Relaxed structures from a DFT study of As on Si's site next to Hf on Si's site in SiO2 (P3221)

They can include metastable forms, forms that only their symmetry keeps from distorting, and reference structures, such as a clean host or a free molecule. Many lattices were held, and may come from another functional. Learned potentials proposed many of the starting structures, and made any amorphous part.

A supercell with the defect (1 As, 1 Hf, 96 O and 46 Si atoms, charge +1), relaxed in r2SCAN:
144
Lattice="-12.2981 4.2602 0 -2.4596 -12.7805 0 7.3788 4.2602 10.8321" pbc="T T T"
Si -8.537 -6.248 0.002
Si -3.662 -6.183 0.015
Si -11.029 -2.032 0.013
As -13.558 -6.005 0.128
Si -8.481 2.176 0.091
O -4.535 -10.224 0.596
O -11.945 -5.896 0.589
O -9.565 -1.792 0.64
O -4.603 -1.805 0.626
O -11.931 2.434 0.585
O -6.983 2.352 0.639
O -7.108 -5.989 0.69
O -2.194 -5.995 0.657
O -9.576 -6.768 1.14
O -2.125 -2.536 1.146
O -4.645 -6.747 1.165
O -12.041 -2.526 1.18
O -7.081 -2.503 1.159
O -9.481 1.649 1.25
O -4.498 1.72 1.17
O -2.113 -10.805 1.474
Si -10.991 -6.509 1.836
Si -6.093 -6.504 1.839
Si -1.201 -6.525 1.823
Si -8.542 -2.271 1.797
Si -3.589 -2.285 1.793
Si -10.972 1.931 1.803
Si -5.975 1.887 1.807
Si -3.717 -10.667 1.907
O -11.635 -7.86 2.397
O -1.758 -7.923 2.433
O -9.058 -3.658 2.441
O 0.755 -3.696 2.431
O -1.71 0.678 2.429
O -6.609 -7.897 2.467
O -4.117 -3.642 2.49
O -6.501 0.511 2.462
O 1.347 -1.172 2.94
O -3.514 -1.142 2.937
O -5.96 3.022 2.948
O -10.953 -5.383 2.977
O -6.007 -5.385 3
O -1.105 -5.443 3.02
O -8.482 -1.147 2.958
O -3.73 -9.561 3.063
Si -7.563 -8.562 3.592
Si -9.977 -4.257 3.622
Si -0.152 -4.289 3.63
Si -5.08 -4.235 3.648
Si -7.536 -0.009 3.596
Si -2.613 0.009 3.604
Si -10.047 4.25 3.598
Si -2.675 -8.475 3.654
O -8.619 -7.47 4.15
O -8.456 1.183 4.176
O -3.551 -7.294 4.287
O -10.883 -3.115 4.297
O -6.021 -3.08 4.279
O -1.063 -3.118 4.26
O -3.55 1.137 4.272
O 1.315 1.121 4.261
O -9.036 -4.93 4.747
O -1.595 -0.579 4.707
O -9.064 3.658 4.734
O -1.723 -9.151 4.766
O 0.813 -4.877 4.789
O -6.678 -0.595 4.833
O -4.184 3.64 4.793
O -4.18 -4.835 4.85
Si -8.582 -6.362 5.328
Si -6.053 -1.947 5.433
Si -1.073 -1.949 5.375
Si -8.523 2.274 5.369
Si -3.636 2.263 5.435
Si 1.272 2.252 5.42
Si -3.632 -6.212 5.481
Si 1.338 -6.249 5.455
O -7.063 -6.275 5.859
O 0.393 -1.731 6.006
O -4.56 -1.636 5.969
O -7.059 2.508 6.01
O 2.742 2.495 6.041
O -2.168 -5.981 6.112
O -9.496 -1.752 6.112
O -2.178 2.525 6.074
O -7.09 5.98 6.542
O -4.621 -6.781 6.638
O 0.314 -6.747 6.602
O 2.809 -2.507 6.563
O -2.068 -2.367 6.572
O -4.629 1.733 6.6
O 0.28 1.756 6.593
O -6.984 -2.448 6.679
Si -6.168 -6.76 7.109
Si -3.563 -2.189 7.119
Si -1.148 -6.514 7.248
Si 1.346 -2.256 7.205
Si -6.104 1.977 7.198
Si -1.178 2.005 7.236
Si 3.759 1.996 7.198
Si -8.483 -2.247 7.269
O -4.104 -3.619 7.624
O -4.189 4.612 7.732
O 0.794 -3.635 7.842
O -6.662 0.583 7.817
O -1.68 -7.901 7.874
O -8.958 -3.659 7.879
O -1.727 0.621 7.858
O 3.235 0.627 7.864
O -6.349 -5.683 8.299
O 3.872 3.13 8.345
O -1.071 -5.403 8.418
O -3.579 -1.172 8.387
O 1.395 -1.152 8.387
O -6.098 3.021 8.433
O -1.09 3.11 8.41
O 3.832 -5.415 8.485
Si 2.368 -8.542 9.014
Hf -5.247 -4.297 8.998
Si -0.125 -4.25 9.025
Si -2.645 -0.011 9.025
Si 2.283 0.033 9.026
Si -7.639 0.117 9.001
Si -5.109 4.165 8.997
Si -0.155 4.262 9.041
O 1.456 -7.371 9.648
O 3.737 -2.986 9.608
O 1.324 1.181 9.628
O -5.992 5.366 9.613
O -1.058 -3.11 9.68
O -6.401 -2.862 9.742
O -3.609 1.096 9.69
O -1.109 5.404 9.675
O 0.82 -4.873 10.185
O -1.699 -0.618 10.187
O 3.196 -0.524 10.245
O -4.168 3.605 10.184
O 5.749 3.604 10.183
O 0.786 3.669 10.218
O -6.679 -0.267 10.337
O -4.101 -4.914 10.402
Si 1.364 -6.254 10.805
Si 6.259 2.202 10.801
Si 1.3 2.266 10.83
